Relaxed crystal structures

MnO(OH) (Pnma), relaxed in r2SCAN+rVV10:
{"group": "Pbnm", "cell": {"a": 4.535, "b": 10.644, "c": 2.861}, "sites": [["Mn", "4c", 0.0496, 0.8592, 0.25], ["O", "4c", 0.7022, 0.1878, 0.25], ["O", "4c", 0.1966, 0.0699, 0.25], ["H", "4c", 0.4024, 0.105, 0.25]]}

NiMnO2(OH)2 (P21/c), relaxed in r2SCAN+rVV10:
{"group": "P2_1/c", "cell": {"a": 5.88, "b": 4.256, "c": 5.541, "beta": 120.63}, "sites": [["Mn", "2a", 0, 0, 0], ["Ni", "2b", 0.5, 0, 0], ["O", "4e", 0.1602, 0.2337, 0.3439], ["O", "4e", 0.6927, 0.2471, 0.3569], ["H", "4e", 0.7546, 0.0481, 0.4819]]}

NiMnO2(OH)2 (C2/m), relaxed in r2SCAN+rVV10:
{"group": "C2/m", "cell": {"a": 9.165, "b": 2.887, "c": 5.177, "beta": 98.74}, "sites": [["Mn", "2a", 0, 0, 0], ["Ni", "2d", 0, 0.5, 0.5], ["O", "4i", 0.1114, 0, 0.7166], ["O", "4i", 0.1075, 0.5, 0.1778], ["H", "4i", 0.2231, 0, 0.7626]]}

Co2Mn2O5(OH)3 (Pm), relaxed in r2SCAN+rVV10:
{"group": "Pm", "cell": {"a": 9.5, "b": 2.843, "c": 4.239, "beta": 92}, "sites": [["Mn", "1a", 0, 0, 0], ["Mn", "1a", 0.5065, 0, 0.0176], ["Co", "1b", 0.2338, 0.5, 0.5079], ["Co", "1b", 0.7658, 0.5, 0.4904], ["O", "1b", 0.0773, 0.5, 0.2382], ["O", "1b", 0.9243, 0.5, 0.7612], ["O", "1a", 0.1701, 0, 0.7543], ["O", "1a", 0.8316, 0, 0.2443], ["O", "1a", 0.3121, 0, 0.2627], ["O", "1a", 0.6894, 0, 0.7366], ["O", "1b", 0.4234, 0.5, 0.7434], ["O", "1b", 0.5826, 0.5, 0.2611], ["H", "1a", 0.253, 0, 0.0532], ["H", "1a", 0.7497, 0, 0.9442], ["H", "1b", 0.486, 0.5, 0.5526]]}

Mn2Al2O5(OH)3 (Pm), relaxed in r2SCAN+rVV10:
{"group": "Pm", "cell": {"a": 9.542, "b": 2.836, "c": 4.316, "beta": 91.54}, "sites": [["Mn", "1a", 0, 0, 0], ["Mn", "1a", 0.5077, 0, 0.0209], ["Al", "1b", 0.2244, 0.5, 0.5182], ["Al", "1b", 0.772, 0.5, 0.4791], ["O", "1b", 0.0769, 0.5, 0.2337], ["O", "1b", 0.9248, 0.5, 0.7646], ["O", "1a", 0.1703, 0, 0.7593], ["O", "1a", 0.8338, 0, 0.2426], ["O", "1a", 0.3114, 0, 0.2807], ["O", "1a", 0.6916, 0, 0.7235], ["O", "1b", 0.4257, 0.5, 0.7505], ["O", "1b", 0.5845, 0.5, 0.2595], ["H", "1a", 0.2568, 0, 0.0768], ["H", "1a", 0.7483, 0, 0.924], ["H", "1b", 0.4872, 0.5, 0.563]]}

Co3Mn2O6(OH)4 (Cm), relaxed in r2SCAN+rVV10:
{"group": "Cm", "cell": {"a": 23.744, "b": 2.839, "c": 4.27, "beta": 93.21}, "sites": [["Mn", "2a", 0, 0, 0], ["Mn", "2a", 0.2028, 0, 0.0444], ["Co", "2a", 0.5932, 0, 0.5218], ["Co", "2a", 0.8038, 0, 0.5186], ["Co", "2a", 0.4077, 0, 0.4817], ["O", "2a", 0.5305, 0, 0.2448], ["O", "2a", 0.4713, 0, 0.7581], ["O", "2a", 0.0683, 0, 0.7659], ["O", "2a", 0.1248, 0, 0.2807], ["O", "2a", 0.6701, 0, 0.7687], ["O", "2a", 0.7322, 0, 0.2961], ["O", "2a", 0.278, 0, 0.7758], ["O", "2a", 0.3333, 0, 0.2859], ["O", "2a", 0.8767, 0, 0.7176], ["O", "2a", 0.9306, 0, 0.2282], ["H", "2a", 0.1013, 0, 0.07], ["H", "2a", 0.6944, 0, 0.5793], ["H", "2a", 0.3055, 0, -0.0275], ["H", "2a", 0.8929, 0, 0.9547]]}

Ni2Mn2O5(OH)3 (P1), relaxed in r2SCAN+rVV10:
{"group": "P1", "cell": {"a": 5.801, "b": 4.72, "c": 5.111, "alpha": 91.41, "beta": 123.96, "gamma": 90.52}, "sites": [["Mn", "1a", 0, 0, 0], ["Mn", "1a", 0.0158, 0.5143, 0.4978], ["Ni", "1a", 0.5098, -0.0049, -0.0036], ["Ni", "1a", 0.5145, 0.4949, 0.5097], ["O", "1a", 0.1358, 0.3266, 0.2694], ["O", "1a", 0.8908, 0.6747, 0.7321], ["O", "1a", 0.6354, 0.3511, 0.2369], ["O", "1a", 0.3808, 0.6476, 0.7578], ["O", "1a", 0.902, 0.8358, 0.2548], ["O", "1a", 0.1113, 0.164, 0.7366], ["O", "1a", 0.3792, 0.857, 0.2478], ["O", "1a", 0.6445, 0.1398, 0.7592], ["H", "1a", 0.5318, 0.4769, 0.0434], ["H", "1a", 0.0257, 0.0286, 0.5434], ["H", "1a", 0.4861, 0.9798, 0.4535]]}

MnO(OH)2 (P1), relaxed in r2SCAN+rVV10:
{"group": "P1", "cell": {"a": 4.897, "b": 4.969, "c": 4.949, "alpha": 74.55, "beta": 111.09, "gamma": 118.99}, "sites": [["Mn", "1a", 0.3333, 0.6667, 0], ["Mn", "1a", 0.6516, 0.3518, -0.0016], ["O", "1a", 0.4021, -0.0173, 0.2256], ["O", "1a", 0.0612, 0.3366, 0.2264], ["O", "1a", 0.6954, 0.6127, 0.2259], ["O", "1a", 0.5661, 0.0333, 0.7894], ["O", "1a", 0.9216, 0.6699, 0.7776], ["O", "1a", 0.2966, 0.4122, 0.7777], ["H", "1a", 0.5308, 0.0307, 0.5803], ["H", "1a", 0.1397, 0.3695, 0.4369], ["H", "1a", 0.84, 0.6454, 0.5636], ["H", "1a", 0.1922, 0.9843, 0.189]]}

Mn3O4(OH)4 (P1), relaxed in r2SCAN+rVV10:
{"group": "P1", "cell": {"a": 5.74, "b": 4.591, "c": 5.183, "alpha": 89.17, "beta": 123.76, "gamma": 91.09}, "sites": [["Mn", "1a", 0, 0, 0], ["Mn", "1a", 0.0108, 0.5099, 0.4889], ["Mn", "1a", 0.5241, 0.4806, 0.511], ["O", "1a", 0.1546, 0.3221, 0.2807], ["O", "1a", 0.8742, 0.6719, 0.7179], ["O", "1a", 0.6458, 0.3402, 0.2628], ["O", "1a", 0.3943, 0.6439, 0.7457], ["O", "1a", 0.9073, 0.825, 0.2483], ["O", "1a", 0.1194, 0.166, 0.7462], ["O", "1a", 0.3654, 0.8135, 0.2331], ["O", "1a", 0.6605, 0.1676, 0.7659], ["H", "1a", 0.5396, 0.4436, 0.0588], ["H", "1a", 0.0448, 0.0279, 0.5708], ["H", "1a", 0.5101, 0.9458, 0.2548], ["H", "1a", 0.4371, 0.8553, 0.7619]]}

Co2Mn2O5(OH)3 (P1), relaxed in r2SCAN+rVV10:
{"group": "P1", "cell": {"a": 5.753, "b": 4.712, "c": 5.129, "alpha": 91.05, "beta": 123.96, "gamma": 89.85}, "sites": [["Mn", "1a", 0, 0, 0], ["Mn", "1a", 0.0169, 0.5115, 0.4987], ["Co", "1a", 0.5129, 0.9865, 0.9926], ["Co", "1a", 0.515, 0.4936, 0.5087], ["O", "1a", 0.1451, 0.3269, 0.2721], ["O", "1a", 0.8815, 0.6723, 0.732], ["O", "1a", 0.6359, 0.3586, 0.2486], ["O", "1a", 0.3836, 0.6351, 0.7499], ["O", "1a", 0.9037, 0.8375, 0.2571], ["O", "1a", 0.1138, 0.1577, 0.7391], ["O", "1a", 0.3789, 0.8392, 0.263], ["O", "1a", 0.6473, 0.1585, 0.7483], ["H", "1a", 0.5317, 0.4762, 0.0487], ["H", "1a", 0.0251, 0.0259, 0.5457], ["H", "1a", 0.4832, 0.9734, 0.4546]]}

Co2Mn2O5(OH)3 (Pm), relaxed in r2SCAN:
{"group": "Pm", "cell": {"a": 9.535, "b": 2.85, "c": 4.258, "beta": 92.04}, "sites": [["Mn", "1a", 0, 0, 0], ["Mn", "1a", 0.5071, 0, 0.0185], ["Co", "1b", 0.233, 0.5, 0.5082], ["Co", "1b", 0.7665, 0.5, 0.49], ["O", "1b", 0.0774, 0.5, 0.2368], ["O", "1b", 0.9243, 0.5, 0.7626], ["O", "1a", 0.1698, 0, 0.7537], ["O", "1a", 0.832, 0, 0.2449], ["O", "1a", 0.3118, 0, 0.2641], ["O", "1a", 0.69, 0, 0.7354], ["O", "1b", 0.4238, 0.5, 0.7453], ["O", "1b", 0.583, 0.5, 0.26], ["H", "1a", 0.2533, 0, 0.0567], ["H", "1a", 0.7498, 0, 0.941], ["H", "1b", 0.4854, 0.5, 0.5559]]}

CoO(OH) (Pnma), relaxed in r2SCAN+rVV10:
{"group": "Pbnm", "cell": {"a": 4.321, "b": 9.342, "c": 2.823}, "sites": [["Co", "4c", 0.0272, 0.8713, 0.25], ["O", "4c", 0.7011, 0.1925, 0.25], ["O", "4c", 0.2084, 0.0532, 0.25], ["H", "4c", 0.5213, 0.1206, 0.25]]}
